Relaxed point defects in Ba2In2Si3O10S (Pca21)

Each is one defect in a periodic cell, named by the atoms that it adds and removes. Nearby atoms may have rearranged, and its site needn't be the most stable one. Unless it was free, the lattice is the bulk crystal's, which may come from another functional.

One interstitial Si atom (Ba16In16O80S8Si25, charge +4), loosely relaxed in r2SCAN:
145
Lattice="0 5.3066 -8.8117 0 -5.3066 -8.8117 -23.1236 0 0" pbc="T T T"
O -11.735 -0.42 -16.103
S -3.523 -0.046 -16.065
S -15.004 0.105 -16.024
O -9.658 0.758 -14.989
O -20.672 -0.457 -14.764
Si -11.29 0.664 -14.706
Ba -6.162 -0.724 -14.585
Ba -18.159 0.654 -14.545
O -0.293 1.238 -14.034
O -11.626 -0.889 -13.879
O -20.445 2.355 -13.589
O -9.015 -2.378 -13.408
Ba -2.128 -0.68 -13.209
In -21.68 0.617 -13.037
Ba -14.164 0.598 -13.006
O -11.231 1.257 -13.037
Si -16.361 -2.163 -12.721
O -16.38 -0.562 -12.731
O -4.743 0.423 -12.7
Si -4.699 2.019 -12.707
O -17.687 2.505 -12.462
O -6.127 -2.525 -12.408
O -17.723 -2.896 -12.287
O -22.779 -0.977 -12.317
In -10.156 -0.786 -12.339
O -6.076 2.8 -12.299
S -7.994 0.055 -11.819
S -19.599 -0.011 -11.699
In -19.705 -2.436 -11.634
In -7.996 2.524 -11.588
O -12.81 2.734 -11.57
In -19.661 2.86 -11.639
In -7.939 -2.92 -11.511
O -15.246 -2.698 -11.55
Si -11.351 2.001 -11.54
O -3.655 2.507 -11.517
O -3.74 -2.784 -11.445
O -15.337 2.72 -11.406
O -1.188 -2.762 -11.345
O -1.133 2.507 -11.301
O -10.172 3.059 -11.271
O -21.705 -3.176 -11.205
O -12.686 -2.52 -11.21
O -21.659 2.149 -11.162
Si -22.863 -2.018 -11.09
Si -22.831 3.293 -11.071
Si -11.311 -3.407 -10.976
O -10.088 -2.306 -10.888
Si -14.018 3.253 -10.583
Si -2.472 -3.308 -10.517
Si -14.113 -2.105 -10.541
O -14.241 -0.499 -10.491
O -11.422 0.754 -10.477
Si -2.448 1.982 -10.522
O -2.469 0.387 -10.34
Ba -17.003 0.702 -10.161
Ba -5.026 -0.69 -10.076
O -11.37 -4.242 -9.597
O -19.179 -2.748 -9.623
O -22.851 -1.305 -9.639
O -19.042 2.526 -9.638
O -22.843 4.02 -9.626
O -7.591 -2.486 -9.478
O -7.696 2.627 -9.516
O -2.664 -2.41 -9.177
O -13.893 2.452 -9.164
O -2.711 2.892 -9.195
O -14.217 -2.849 -9.089
In -13.085 0.434 -8.996
Ba -21.043 -4.671 -8.828
Ba -9.238 -0.34 -8.848
Ba -21.03 0.632 -8.839
Ba -9.278 4.674 -8.837
In -13.171 -4.738 -8.736
In -1.464 -0.665 -8.622
In -1.466 4.635 -8.627
O -6.859 -4.925 -8.524
Si -6.762 -3.34 -8.347
Si -18.526 -2.023 -8.335
O -18.453 -0.429 -8.313
Si -18.414 3.296 -8.348
O -18.453 4.891 -8.341
O -5.341 -2.616 -8.166
O -6.835 0.463 -8.188
Si -6.87 2.061 -8.217
O -16.914 2.64 -8.202
O -17.086 -2.779 -8.145
O -11.936 -1.024 -8.078
O -5.466 2.816 -8.014
O -0.376 -4.371 -7.905
O -0.353 0.93 -7.919
In -15.328 -2.334 -7.27
S -14.959 0.072 -7.335
In -3.457 -2.921 -7.227
S -3.533 -0.016 -7.25
In -3.478 2.415 -7.226
In -15.116 2.882 -7.225
O -9.952 -2.161 -7.057
O -19.391 -2.518 -7.016
O -7.854 2.643 -6.952
O -19.302 2.788 -7.033
O -21.965 -2.593 -6.914
O -21.909 2.678 -6.94
O -7.497 -3.086 -6.847
O -10.445 2.661 -6.805
O -1.43 3.118 -6.782
Si -0.293 -3.343 -6.667
O -1.461 -2.192 -6.743
Si -11.543 -1.818 -6.749
Si -0.265 1.965 -6.686
O -12.173 -3.388 -6.565
O -13.113 2.574 -6.432
Si -11.81 3.447 -6.448
Si -8.933 -3.049 -6.158
Si -20.681 -2.031 -6.099
Si -20.624 3.253 -6.13
Si -9.079 2.119 -5.999
O -20.693 -0.437 -5.929
O -9.107 0.522 -5.94
Ba -6.209 -0.722 -5.712
Ba -18.106 0.663 -5.682
O -4.19 -2.571 -5.267
O -11.72 -1.081 -5.343
O -15.813 2.468 -5.285
O -15.568 -2.722 -5.222
O -0.281 1.249 -5.236
O -4.13 2.775 -5.234
O -20.4 2.349 -4.797
O -8.802 -2.325 -4.745
Ba -2.121 -0.689 -4.408
Ba -13.782 0.612 -4.41
In -10.002 -0.493 -4.245
In -21.678 0.62 -4.221
Si -16.294 -2.036 -3.897
O -16.242 -0.449 -3.928
O -4.701 0.44 -3.92
Si -4.697 2.035 -3.897
O -22.777 -0.982 -3.498
O -11.254 0.99 -3.481
S -19.608 -0.03 -2.859
S -8.007 -0.039 -2.83
O -14.005 -0.457 -1.603
O -2.462 0.401 -1.536
Ba -16.952 0.678 -1.385
Ba -4.988 -0.732 -1.341

One interstitial Si atom (Ba16In16O80S8Si25, charge +3, atomic moments summing to 0.6 μB), loosely relaxed in r2SCAN:
145
Lattice="0 5.3066 -8.8117 0 -5.3066 -8.8117 -23.1236 0 0" pbc="T T T"
O -11.741 -0.466 -16.113
S -3.538 -0.063 -16.067
S -15.015 0.156 -16.002
O -9.639 0.744 -15.051
Si -11.281 0.682 -14.761
O -20.689 -0.427 -14.746
Ba -6.191 -0.748 -14.587
Ba -18.128 0.691 -14.527
O -0.297 1.247 -14.003
O -11.579 -0.828 -13.861
O -20.456 2.386 -13.572
O -8.978 -2.41 -13.403
O -11.32 1.492 -13.264
Ba -2.134 -0.699 -13.209
In -21.668 0.638 -13.009
Ba -14.143 0.595 -12.957
Si -16.352 -2.112 -12.68
O -16.397 -0.512 -12.698
O -4.72 0.412 -12.719
Si -4.695 2.009 -12.719
O -17.684 2.527 -12.453
O -6.12 -2.56 -12.396
O -22.779 -0.959 -12.299
In -10.147 -0.821 -12.284
O -6.06 2.784 -12.271
O -17.701 -2.865 -12.226
S -7.928 0.031 -11.878
S -19.59 0.01 -11.68
Si -11.311 1.951 -11.673
In -19.688 -2.416 -11.615
In -8.003 2.481 -11.615
O -3.62 2.509 -11.558
In -19.639 2.885 -11.63
In -7.943 -2.979 -11.517
O -3.721 -2.791 -11.459
O -15.198 -2.605 -11.543
O -12.788 2.601 -11.395
O -15.316 2.756 -11.425
O -1.173 -2.764 -11.333
O -1.11 2.499 -11.273
O -10.175 3.046 -11.346
O -21.695 -3.156 -11.185
O -12.653 -2.539 -11.189
Si -22.856 -2.004 -11.074
O -21.642 2.178 -11.14
Si -11.291 -3.451 -10.986
Si -22.822 3.309 -11.047
O -10.039 -2.385 -10.899
O -11.154 0.518 -10.907
Si -2.463 -3.315 -10.519
Si -14.054 -2.046 -10.503
Si -2.445 1.977 -10.53
Si -14.028 3.284 -10.542
O -14.149 -0.443 -10.409
O -2.481 0.383 -10.343
Ba -5.077 -0.71 -10.094
Ba -16.933 0.735 -10.095
O -11.352 -4.319 -9.629
O -19.181 -2.735 -9.603
O -22.854 -1.291 -9.623
O -19.034 2.547 -9.632
O -22.846 4.032 -9.6
O -7.568 -2.494 -9.501
O -7.708 2.591 -9.538
O -2.653 -2.421 -9.177
O -2.727 2.883 -9.205
O -14.255 -2.869 -9.104
O -14.114 2.596 -9.083
Ba -9.28 -0.35 -8.89
Ba -9.309 4.621 -8.861
Ba -21.029 -4.649 -8.808
In -12.973 0.558 -8.836
Ba -21.011 0.663 -8.82
In -13.164 -4.721 -8.733
In -1.479 -0.662 -8.619
In -1.481 4.634 -8.616
O -6.877 -4.951 -8.537
Si -6.763 -3.365 -8.371
Si -18.526 -2.01 -8.315
O -18.466 -0.415 -8.303
Si -18.436 3.312 -8.326
O -18.455 4.909 -8.332
O -5.322 -2.67 -8.223
O -11.975 -1.215 -8.219
O -6.854 0.435 -8.191
Si -6.896 2.032 -8.229
O -17.097 -2.769 -8.095
O -16.971 2.629 -8.094
O -5.49 2.792 -8.025
O -0.378 -4.383 -7.871
O -0.355 0.919 -7.893
In -15.296 -2.325 -7.261
S -3.553 -0.033 -7.26
S -15.008 0.083 -7.287
In -3.471 -2.937 -7.237
In -3.504 2.4 -7.239
In -15.137 2.945 -7.183
O -9.935 -2.161 -7.078
O -19.418 -2.503 -7.011
O -7.879 2.622 -6.971
O -19.366 2.808 -7.04
O -7.476 -3.086 -6.871
O -21.987 -2.575 -6.888
O -21.948 2.706 -6.903
Si -11.559 -1.874 -6.841
O -1.461 3.099 -6.774
O -12.18 -3.441 -6.73
O -1.483 -2.206 -6.729
Si -0.286 1.961 -6.663
O -10.47 2.639 -6.74
Si -0.304 -3.344 -6.642
Si -11.82 3.452 -6.391
O -13.161 2.646 -6.286
Si -8.923 -3.064 -6.194
Si -20.695 -2.009 -6.085
Si -20.654 3.283 -6.109
Si -9.089 2.091 -5.991
O -20.705 -0.414 -5.921
O -9.089 0.493 -5.939
Ba -6.257 -0.735 -5.705
Ba -18.061 0.709 -5.685
O -11.749 -1.081 -5.459
O -4.22 -2.576 -5.288
O -15.856 2.514 -5.259
O -15.575 -2.726 -5.212
O -0.291 1.249 -5.21
O -4.14 2.756 -5.241
O -8.763 -2.341 -4.782
O -20.412 2.384 -4.775
Ba -2.126 -0.711 -4.404
Ba -13.806 0.63 -4.422
In -10.037 -0.548 -4.294
In -21.668 0.636 -4.201
Si -16.286 -2.017 -3.899
O -16.262 -0.429 -3.922
O -4.687 0.419 -3.919
Si -4.691 2.015 -3.898
O -22.782 -0.96 -3.47
O -11.25 0.965 -3.512
S -8.021 -0.086 -2.848
S -19.6 -0.004 -2.849
O -13.948 -0.416 -1.666
O -2.462 0.395 -1.534
Ba -16.912 0.722 -1.366
Ba -5.016 -0.757 -1.348

One interstitial In atom (Ba16In17O80S8Si24, charge +3), loosely relaxed in r2SCAN:
145
Lattice="0 5.3066 -8.8117 0 -5.3066 -8.8117 -23.1236 0 0" pbc="T T T"
O -11.813 -0.684 -16.45
S -3.544 -0.047 -16.086
S -14.936 0.042 -16
In -11.484 0.796 -14.887
O -20.686 -0.442 -14.757
O -9.349 0.559 -14.816
Ba -6.209 -0.772 -14.583
Ba -18.111 0.688 -14.542
O -11.76 -1.182 -13.981
O -0.294 1.24 -14.036
O -20.459 2.366 -13.583
O -8.933 -2.436 -13.533
Ba -2.135 -0.685 -13.22
In -21.679 0.614 -13.033
Ba -14.142 0.594 -12.93
Si -16.349 -2.104 -12.703
In -10.052 -0.788 -12.689
O -16.416 -0.507 -12.715
O -4.715 0.407 -12.748
O -11.272 1.036 -12.657
Si -4.697 2.004 -12.732
O -6.111 -2.55 -12.477
O -17.748 2.52 -12.434
O -6.106 2.762 -12.418
O -17.71 -2.88 -12.334
O -22.79 -0.978 -12.314
S -19.613 -0.015 -11.677
S -7.987 0.009 -11.728
In -7.952 -2.923 -11.615
In -19.681 -2.443 -11.619
In -8.008 2.466 -11.634
In -19.687 2.869 -11.619
O -3.743 -2.807 -11.46
O -15.268 -2.572 -11.494
O -3.721 2.488 -11.477
O -15.374 2.708 -11.451
O -12.81 2.735 -11.481
O -1.184 -2.773 -11.331
Si -11.342 2.006 -11.299
O -1.171 2.533 -11.324
O -10.153 3.112 -11.271
O -21.693 -3.16 -11.173
O -12.707 -2.484 -11.238
O -21.688 2.147 -11.159
Si -22.863 -2.014 -11.081
Si -22.854 3.297 -11.077
Si -11.303 -3.32 -11.004
O -10.083 -2.218 -11.038
Si -14.088 3.262 -10.61
Si -2.48 -3.32 -10.522
Si -14.086 -2.023 -10.501
Si -2.47 1.982 -10.526
O -14.153 -0.42 -10.379
O -2.465 0.385 -10.355
Ba -5.065 -0.723 -10.119
Ba -16.964 0.704 -10.117
O -11.376 1.098 -9.962
O -11.351 -4.1 -9.581
O -19.061 -2.779 -9.627
O -7.458 -2.503 -9.64
O -22.863 -1.294 -9.632
O -19.058 2.525 -9.62
O -7.522 2.735 -9.614
O -22.856 4.026 -9.633
O -2.695 -2.42 -9.186
O -14.109 2.503 -9.181
O -2.7 2.884 -9.192
O -14.224 -2.875 -9.121
In -13.193 -4.776 -8.87
Ba -9.279 4.618 -8.866
Ba -21.024 -4.664 -8.816
Ba -9.297 -0.567 -8.816
Ba -21.02 0.619 -8.812
In -13.096 0.622 -8.773
In -1.481 -0.665 -8.628
In -1.477 4.641 -8.631
O -6.893 -4.875 -8.388
Si -6.807 -3.281 -8.361
Si -18.458 -2.051 -8.305
O -18.448 -0.453 -8.304
O -6.859 0.436 -8.331
Si -6.839 2.03 -8.304
Si -18.43 3.285 -8.324
O -18.433 4.881 -8.342
O -16.972 2.575 -8.103
O -17.028 -2.792 -8.036
O -5.401 -2.57 -8.04
O -11.865 -0.826 -7.959
O -5.437 2.77 -8.005
O -0.367 -4.377 -7.904
O -0.357 0.923 -7.908
S -15.036 0.015 -7.264
S -3.546 -0.033 -7.273
In -3.468 -2.923 -7.227
In -15.165 -2.437 -7.205
In -3.465 2.392 -7.234
In -15.123 2.868 -7.227
O -7.787 -2.766 -7.093
O -7.844 2.557 -7.053
O -19.409 -2.546 -7.038
O -19.341 2.797 -7.021
O -21.969 -2.583 -6.915
O -10.382 -2.6 -6.86
O -10.404 2.572 -6.906
O -21.926 2.691 -6.93
O -1.462 -2.196 -6.76
O -1.435 3.116 -6.776
Si -0.293 -3.342 -6.67
Si -11.812 -1.723 -6.652
Si -0.271 1.964 -6.679
O -13.048 2.289 -6.732
O -12.879 -3.009 -6.597
Si -11.826 3.308 -6.615
Si -8.999 -3.149 -6.12
Si -20.676 -2.035 -6.104
Si -9.068 2.026 -6.105
Si -20.645 3.267 -6.113
O -9.097 0.431 -5.968
O -20.675 -0.439 -5.936
Ba -6.24 -0.741 -5.754
Ba -18.059 0.678 -5.712
O -15.68 -2.816 -5.212
O -4.113 -2.565 -5.249
O -11.776 -1.021 -5.225
O -0.279 1.249 -5.228
O -15.718 2.538 -5.239
O -4.082 2.752 -5.245
O -8.809 -2.322 -4.77
O -20.427 2.368 -4.776
Ba -2.131 -0.687 -4.416
Ba -13.794 0.687 -4.382
In -10.015 -0.51 -4.196
In -21.669 0.619 -4.223
O -16.266 -0.466 -3.96
Si -16.344 -2.054 -3.918
O -4.69 0.413 -3.943
Si -4.682 2.008 -3.927
O -22.78 -0.978 -3.503
O -11.244 1.003 -3.455
S -19.61 -0.015 -2.858
S -7.976 -0.037 -2.846
O -14.084 -0.436 -1.701
O -2.473 0.389 -1.541
Ba -16.926 0.724 -1.37
Ba -5.057 -0.751 -1.331

One interstitial In atom (Ba16In17O80S8Si24, charge +1), loosely relaxed in r2SCAN:
145
Lattice="0 5.3066 -8.8117 0 -5.3066 -8.8117 -23.1236 0 0" pbc="T T T"
S -15.056 -0.002 -16.064
S -3.533 -0.025 -16.08
In -11.616 0.712 -15.294
O -9.336 0.577 -14.834
O -20.704 -0.412 -14.738
Ba -6.277 -0.753 -14.576
Ba -18.023 0.688 -14.524
O -11.686 -1.35 -14.217
O -0.263 1.274 -14.026
O -8.872 -2.411 -13.604
O -20.432 2.398 -13.551
Ba -2.132 -0.642 -13.209
Ba -14.031 0.7 -13.059
In -21.652 0.633 -13.012
In -10.073 -0.745 -12.906
Si -16.303 -2.084 -12.673
O -16.339 -0.486 -12.686
O -4.681 0.394 -12.743
Si -4.668 1.991 -12.707
O -6.117 -2.579 -12.541
O -11.285 0.935 -12.543
O -6.092 2.738 -12.482
O -17.679 -2.836 -12.275
O -22.793 -0.951 -12.288
O -17.721 2.524 -12.25
S -19.592 -0.003 -11.666
S -7.978 -0.029 -11.741
In -7.988 2.404 -11.66
In -7.975 -2.876 -11.633
In -19.656 -2.437 -11.585
O -15.252 2.725 -11.586
In -19.684 2.887 -11.574
O -15.213 -2.586 -11.491
O -3.787 -2.824 -11.414
O -3.777 2.463 -11.382
O -12.713 2.739 -11.423
O -1.215 -2.735 -11.317
O -1.206 2.568 -11.326
O -21.711 -3.152 -11.166
O -12.657 -2.492 -11.246
Si -11.285 1.933 -11.232
O -21.712 2.152 -11.16
O -10.069 3.031 -11.245
O -10.041 -2.154 -11.094
Si -22.874 -2.003 -11.069
Si -22.871 3.306 -11.072
Si -11.23 -3.295 -11.029
Si -14.033 3.257 -10.623
Si -2.499 -3.307 -10.501
Si -14.025 -2.039 -10.483
Si -2.475 1.989 -10.491
O -14.104 -0.434 -10.38
O -2.437 0.392 -10.332
Ba -5.125 -0.73 -10.11
Ba -16.864 0.742 -10.112
O -11.335 1.111 -9.846
O -7.302 -2.497 -9.69
O -7.375 2.761 -9.674
O -11.236 -4.113 -9.633
O -19.148 -2.756 -9.57
O -22.867 -1.295 -9.614
O -19.177 2.568 -9.551
O -22.865 4.027 -9.625
O -2.714 -2.418 -9.156
O -14.233 2.44 -9.242
O -14.157 -2.909 -9.116
O -2.668 2.885 -9.15
Ba -9.302 4.542 -8.887
In -13.073 -4.872 -8.806
Ba -20.995 -4.671 -8.807
Ba -9.362 -0.582 -8.803
Ba -20.997 0.611 -8.797
In -13.115 0.652 -8.731
In -1.475 -0.657 -8.608
In -1.471 4.662 -8.614
O -6.837 0.446 -8.356
O -6.876 -4.852 -8.326
Si -6.838 -3.255 -8.324
Si -18.437 -2.007 -8.312
O -18.476 -0.409 -8.335
Si -6.801 2.038 -8.325
Si -18.453 3.328 -8.306
O -18.472 4.925 -8.344
O -16.98 -2.711 -8.152
O -17.001 2.624 -8.139
O -11.83 3.996 -8.134
O -5.403 2.772 -7.964
O -0.344 -4.363 -7.891
O -5.456 -2.546 -7.858
O -11.891 -0.772 -7.896
O -0.348 0.937 -7.887
S -3.539 -0.032 -7.265
S -15.202 0.09 -7.326
In -3.466 -2.895 -7.185
O -7.958 -2.706 -7.203
In -15.126 -2.367 -7.217
In -3.447 2.404 -7.198
In -15.116 2.843 -7.237
O -7.838 2.578 -7.119
O -19.31 -2.493 -6.972
O -19.303 2.855 -6.952
O -21.899 -2.594 -6.914
O -10.376 2.249 -6.94
O -21.894 2.699 -6.919
O -1.41 -2.168 -6.768
O -13.064 2.082 -6.759
Si -11.786 3.073 -6.8
O -1.405 3.139 -6.755
Si -0.245 -3.319 -6.667
O -10.478 -2.479 -6.741
Si -0.244 1.983 -6.665
Si -11.909 -1.6 -6.528
O -13.204 -2.547 -6.298
Si -9.095 -3.123 -6.122
Si -20.62 -2.017 -6.085
Si -8.997 1.966 -6.121
Si -20.632 3.298 -6.081
O -20.669 -0.42 -5.928
O -8.85 0.391 -5.893
Ba -6.295 -0.762 -5.74
Ba -17.988 0.717 -5.711
O -15.925 -2.817 -5.294
O -3.967 -2.58 -5.167
O -11.691 -0.806 -5.166
O -0.255 1.268 -5.214
O -15.746 2.542 -5.232
O -4.004 2.757 -5.202
O -8.746 -2.32 -4.777
O -20.433 2.405 -4.739
Ba -2.126 -0.646 -4.397
Ba -13.754 0.707 -4.374
In -9.925 -0.504 -4.163
In -21.642 0.632 -4.207
O -4.659 0.404 -3.952
Si -16.361 -2.048 -3.923
O -16.295 -0.457 -3.95
Si -4.678 2 -3.925
O -22.778 -0.958 -3.487
O -11.137 1.064 -3.497
S -19.585 0.012 -2.856
S -7.927 -0.007 -2.771
O -14.04 -0.444 -1.679
O -2.459 0.402 -1.525
Ba -5.113 -0.726 -1.309
Ba -16.822 0.725 -1.331

One interstitial In atom (Ba16In17O80S8Si24, charge +2, atomic moments summing to 0.8 μB), loosely relaxed in r2SCAN:
145
Lattice="0 5.3066 -8.8117 0 -5.3066 -8.8117 -23.1236 0 0" pbc="T T T"
S -3.539 -0.044 -16.086
S -14.953 0.022 -16.002
In -11.604 0.722 -14.991
O -20.687 -0.425 -14.755
O -9.388 0.543 -14.846
Ba -6.247 -0.77 -14.578
Ba -18.06 0.719 -14.556
O -11.732 -1.36 -14.026
O -0.286 1.249 -14.034
O -20.453 2.386 -13.578
Ba -2.144 -0.674 -13.214
In -21.666 0.622 -13.033
Ba -14.11 0.65 -12.952
In -10.074 -0.799 -12.776
O -4.703 0.399 -12.751
Si -16.337 -2.085 -12.714
O -16.403 -0.488 -12.727
Si -4.695 1.996 -12.726
O -6.113 -2.566 -12.479
O -11.284 0.927 -12.509
O -17.745 2.531 -12.382
O -6.113 2.742 -12.434
O -17.695 -2.859 -12.319
O -22.791 -0.964 -12.306
S -19.609 -0.001 -11.677
S -7.982 -0.023 -11.739
In -7.967 -2.932 -11.613
In -19.664 -2.431 -11.612
In -8.019 2.424 -11.646
In -19.685 2.885 -11.611
O -3.745 -2.814 -11.461
O -15.233 -2.55 -11.535
O -3.739 2.484 -11.455
O -15.34 2.722 -11.499
O -12.776 2.727 -11.457
O -1.186 -2.764 -11.321
O -1.182 2.547 -11.326
O -10.127 3.085 -11.256
O -21.691 -3.144 -11.167
O -12.683 -2.491 -11.231
Si -11.32 1.971 -11.232
O -21.695 2.158 -11.162
O -10.065 -2.226 -11.054
Si -22.864 -2.003 -11.075
Si -22.861 3.307 -11.078
Si -11.284 -3.33 -10.986
Si -14.07 3.268 -10.624
Si -2.485 -3.317 -10.518
Si -14.065 -2.022 -10.508
Si -2.475 1.986 -10.519
O -14.119 -0.419 -10.372
O -2.46 0.39 -10.35
Ba -5.105 -0.746 -10.121
Ba -16.931 0.735 -10.118
O -11.351 1.19 -9.824
O -19.07 -2.768 -9.617
O -7.422 -2.514 -9.648
O -22.863 -1.284 -9.626
O -19.1 2.547 -9.606
O -7.483 2.721 -9.633
O -22.858 4.033 -9.632
O -11.335 -4.088 -9.548
O -14.253 -2.907 -9.159
O -2.704 -2.422 -9.179
O -14.166 2.503 -9.205
O -2.688 2.885 -9.182
Ba -9.294 4.573 -8.865
In -13.176 -4.806 -8.849
Ba -21.001 -4.656 -8.811
Ba -9.306 -0.563 -8.815
Ba -21 0.629 -8.807
In -13.107 0.668 -8.727
In -1.485 -0.661 -8.626
In -1.477 4.649 -8.63
O -6.89 -4.885 -8.362
O -18.453 4.909 -8.354
Si -6.833 -3.288 -8.339
Si -18.446 -2.029 -8.309
O -18.457 -0.432 -8.323
O -6.837 0.423 -8.338
Si -6.821 2.017 -8.314
Si -18.443 3.313 -8.328
O -16.987 2.613 -8.127
O -17.013 -2.761 -8.05
O -5.432 -2.572 -7.978
O -5.42 2.764 -8.012
O -0.358 -4.373 -7.903
O -11.833 -0.73 -7.922
O -0.353 0.926 -7.899
O -11.818 4.387 -7.798
S -3.543 -0.038 -7.27
S -15.131 0.068 -7.308
In -3.477 -2.916 -7.217
In -15.134 -2.386 -7.215
In -3.466 2.393 -7.228
In -15.119 2.862 -7.241
O -7.854 -2.769 -7.112
O -7.818 2.538 -7.061
O -19.393 -2.522 -7.033
O -19.336 2.821 -7.011
O -21.958 -2.579 -6.914
O -10.434 -2.553 -6.857
O -10.375 2.427 -6.939
O -21.92 2.701 -6.924
O -1.454 -2.193 -6.762
O -13.043 2.17 -6.77
O -1.431 3.118 -6.769
Si -0.283 -3.336 -6.67
Si -0.264 1.971 -6.674
Si -11.799 3.182 -6.673
O -13.056 -2.771 -6.617
Si -11.851 -1.663 -6.633
Si -9.076 -3.163 -6.135
Si -20.665 -2.022 -6.104
Si -9.032 1.978 -6.108
Si -20.641 3.284 -6.107
O -20.676 -0.425 -5.938
O -9.002 0.388 -5.931
Ba -6.287 -0.761 -5.743
Ba -18.026 0.702 -5.722
O -15.748 2.544 -5.26
O -15.766 -2.807 -5.246
O -4.082 -2.568 -5.227
O -11.765 -0.967 -5.199
O -0.272 1.256 -5.222
O -4.075 2.752 -5.24
O -8.829 -2.356 -4.774
O -20.425 2.388 -4.768
O -8.905 2.852 -4.743
Ba -2.142 -0.678 -4.409
Ba -13.786 0.704 -4.388
In -9.999 -0.543 -4.176
In -21.655 0.63 -4.221
O -16.281 -0.451 -3.958
O -4.683 0.404 -3.952
Si -16.352 -2.041 -3.927
Si -4.686 1.999 -3.93
O -22.779 -0.964 -3.499
O -11.224 0.969 -3.415
S -19.603 0.006 -2.859
S -7.966 -0.049 -2.817
O -14.065 -0.43 -1.713
O -2.473 0.392 -1.538
Ba -16.873 0.749 -1.355
Ba -5.103 -0.751 -1.329

O in place of one Ba atom (Ba15In16O81S8Si24, charge -2), loosely relaxed in r2SCAN:
144
Lattice="0 5.3066 -8.8117 0 -5.3066 -8.8117 -23.1236 0 0" pbc="T T T"
S -3.548 -0.071 -16.091
S -15.07 0.044 -16.063
O -9.133 0.398 -14.753
Ba -18.144 0.729 -14.699
O -20.614 -0.486 -14.633
Ba -6.363 -0.749 -14.544
O -0.29 1.177 -14.145
O -11.805 -1.286 -14.034
O -8.858 -2.427 -13.554
Ba -2.142 -0.677 -13.223
Ba -13.744 0.618 -13.204
In -21.647 0.649 -13.09
In -10.085 -0.643 -13.018
Si -16.255 -1.956 -12.75
O -16.279 -0.359 -12.814
O -4.735 0.419 -12.743
Si -4.746 2.017 -12.726
O -17.671 2.634 -12.728
O -17.674 -2.718 -12.614
O -22.861 -0.825 -12.263
O -11.238 0.941 -12.3
O -6.131 2.757 -12.29
O -6.093 -2.552 -12.238
S -8.011 -0.031 -11.687
In -19.548 2.868 -11.735
In -8.082 -2.886 -11.585
O -3.594 -2.764 -11.605
In -19.553 -2.398 -11.648
S -19.595 0.075 -11.634
In -8.099 2.421 -11.593
O -3.67 2.525 -11.563
O -15.396 -2.387 -11.376
O -1.138 2.486 -11.394
O -21.584 -2.946 -11.271
O -1.079 -2.752 -11.255
O -12.808 -2.598 -11.328
O -12.838 2.699 -11.34
O -15.456 2.896 -11.319
O -10.167 -2.166 -11.186
O -21.618 2.237 -11.246
O -10.188 3.154 -11.192
Si -11.336 -3.315 -11.093
Si -22.8 -1.9 -11.051
Si -11.352 2 -11.089
Si -22.837 3.302 -10.983
Si -2.45 2.012 -10.556
Si -2.426 -3.289 -10.545
Si -14.074 -1.981 -10.495
Si -14.096 3.32 -10.491
O -13.962 -0.385 -10.352
O -2.503 0.417 -10.342
Ba -5.118 -0.748 -10.143
Ba -16.8 0.671 -10.128
O -18.555 -2.555 -9.804
O -18.745 2.556 -9.768
O -11.312 -4.03 -9.641
O -22.848 -1.15 -9.618
O -11.321 1.302 -9.63
O -7.657 2.701 -9.563
O -7.656 -2.602 -9.546
O -23.007 3.607 -9.425
O -2.743 -2.381 -9.227
O -2.72 2.918 -9.231
O -14.27 -2.864 -9.147
O -14.242 2.452 -9.132
Ba -9.415 -0.605 -8.825
Ba -21.011 0.846 -8.829
Ba -9.42 4.683 -8.818
In -13.049 -4.659 -8.613
In -1.496 -0.658 -8.607
In -13.055 0.653 -8.604
In -1.414 4.697 -8.635
O -6.877 -4.936 -8.363
O -6.878 0.379 -8.367
Si -18.34 3.269 -8.353
Si -6.874 -3.338 -8.32
Si -18.411 -1.953 -8.307
O -18.433 -0.348 -8.281
Si -6.877 1.977 -8.328
O -18.063 4.82 -8.29
O -5.435 -2.614 -8.162
O -5.446 2.711 -8.16
O -0.456 -4.225 -8.038
O -11.864 -0.922 -7.9
O -11.872 4.375 -7.891
O -0.367 0.865 -7.773
O -17.035 2.403 -7.825
O -17.075 -2.687 -7.689
In -3.536 -2.933 -7.265
O -19.606 -2.466 -7.292
S -15.09 0.018 -7.283
S -3.586 -0.03 -7.253
In -3.525 2.406 -7.274
O -19.524 2.805 -7.264
In -15.057 -2.432 -7.16
In -15.094 2.886 -7.192
O -7.715 -2.875 -6.95
O -7.74 2.445 -6.974
O -10.301 -2.703 -6.945
O -10.326 2.588 -6.919
O -12.934 -3.144 -6.802
O -22.158 -2.316 -6.806
O -12.968 2.172 -6.778
O -22.032 2.725 -6.78
Si -0.323 -3.312 -6.738
O -1.583 -2.22 -6.726
Si -11.786 -1.99 -6.694
O -1.537 3.035 -6.668
Si -11.805 3.313 -6.678
Si -0.324 1.933 -6.568
Si -20.711 -1.981 -6.187
Si -9.052 -3.312 -6.093
Si -9.055 1.995 -6.09
Si -20.643 3.262 -6.138
O -9.116 0.398 -5.939
O -20.584 -0.41 -5.841
Ba -18.014 0.745 -5.797
Ba -6.353 -0.736 -5.719
O -4.283 -2.571 -5.3
O -4.302 2.749 -5.31
O -11.793 -1.289 -5.235
O -15.278 -2.564 -5.076
O -0.306 1.216 -5.114
O -15.421 2.626 -5.142
O -20.42 -2.95 -4.898
O -20.289 2.313 -4.851
O -8.878 -2.431 -4.742
Ba -2.117 -0.727 -4.385
Ba -13.75 0.599 -4.418
In -10.081 -0.638 -4.21
In -21.629 0.674 -4.126
Si -16.236 -1.933 -3.917
O -16.291 -0.331 -3.913
O -4.71 0.426 -3.922
Si -4.716 2.024 -3.911
O -11.24 0.945 -3.506
O -22.855 -0.805 -3.247
S -8.013 -0.025 -2.867
S -19.793 -0.005 -2.445
O -2.487 0.423 -1.557
O -13.97 -0.391 -1.546
Ba -5.115 -0.745 -1.338
Ba -16.781 0.774 -1.303
O -20.605 -0.268 -1.154
